Relaxed point defects in In2Mo3O12 (Pbcn)

Each is one defect in a periodic cell, named by the atoms that it adds and removes. Nearby atoms may have rearranged, and its site needn't be the most stable one. Unless it was free, the lattice is the bulk crystal's, which may come from another functional.

One interstitial Ga atom (GaIn8Mo12O48, net moment 1 μB), relaxed in r2SCAN with the lattice free:
69
Lattice="-0.0371 9.5343 0.0767 -0.0074 0.0777 9.7955 13.3892 9.5608 9.8624" pbc="T T T"
O 2.176 3.628 1.946
O 1.296 10.352 1.926
Mo 0.012 9.307 2.545
O 0.754 8.065 3.535
Mo 1.991 3.806 3.694
Mo 4.773 8.549 3.784
O 5.198 10.258 4.016
O 0.373 3.281 4.148
O 2.171 5.509 4.092
O 3.216 2.87 4.555
O 3.443 8.117 4.849
In 1.596 7.179 5.277
In 5.152 11.957 5.328
O 7.178 11.536 6
O 7.562 5.871 6.088
O 1.041 8.866 6.446
O 5.331 4.089 6.618
O 2.355 6.171 7.002
O 4.385 10.85 6.97
Mo 6.609 5.071 7.339
Mo 0.009 0.32 7.36
O 8.978 10.7 8.001
O 5.842 6.245 8.399
O 7.652 13.573 8.358
O 0.941 1.01 8.686
Mo 1.881 5.809 8.66
Mo 4.629 10.589 8.7
O 1.494 4.093 8.803
O 4.384 8.872 9.002
O 0.467 6.78 9.051
O 6.262 11.049 9.149
In 8.21 11.921 9.565
In 11.837 16.735 9.577
O 3.497 11.545 9.661
O 3.171 6.227 9.779
O 10.111 12.829 9.968
In 1.536 2.43 10.149
In 4.999 7.2 10.146
O 9.915 7.647 10.061
O 6.935 7.997 10.443
O 12.854 12.326 10.613
Mo 8.571 8.456 10.871
O 8.655 10.361 10.932
O 11.801 14.997 10.858
Mo 11.433 13.277 11.035
O 12.525 18.104 11.087
O 7.45 12.986 11.26
O 5.579 5.578 11.391
O 4.346 8.304 11.897
Mo 6.747 14.18 12.345
O 11.007 12.894 12.713
O 8.717 8.617 12.76
Ga 8.357 10.692 12.881
O 8.031 15.241 12.945
O 12.319 10.282 13.321
O 5.947 13.35 13.668
O 6.156 7.634 13.983
In 8.266 7.274 14.354
In 11.839 12.008 14.489
O 10.227 16.362 15.019
O 10.028 11.133 15.173
O 11.243 13.726 15.584
O 13.039 15.932 15.559
O 8.246 8.923 15.738
Mo 11.403 15.434 15.964
Mo 8.6 10.618 16.079
O 12.731 11.171 16.234
O 11.154 15.638 17.699
O 12.083 8.884 17.852
